Relaxed crystal structures

Ca5UC4 (C2), relaxed in PBE:
{"group": "C2", "cell": {"a": 6.265, "b": 11.418, "c": 6.25, "beta": 108.25}, "sites": [["U", "2a", 0, 0.015, 0], ["Ca", "2a", 0, 0.3215, 0], ["Ca", "2a", 0, 0.6332, 0], ["Ca", "2b", 0, 0.5098, 0.5], ["Ca", "2b", 0, 0.1325, 0.5], ["Ca", "2b", 0, 0.82, 0.5], ["C", "4c", 0.2297, 0.1435, 0.2289], ["C", "4c", 0.7981, 0.9797, 0.202]]}

Th4UC5 (I4/m), relaxed in r2SCAN:
{"group": "I4/m", "cell": {"a": 8.364, "c": 5.278}, "sites": [["U", "2a", 0, 0, 0], ["Th", "8h", 0.2016, 0.3983, 0], ["C", "2b", 0, 0, 0.5], ["C", "8h", 0.2735, 0.0924, 0]]}
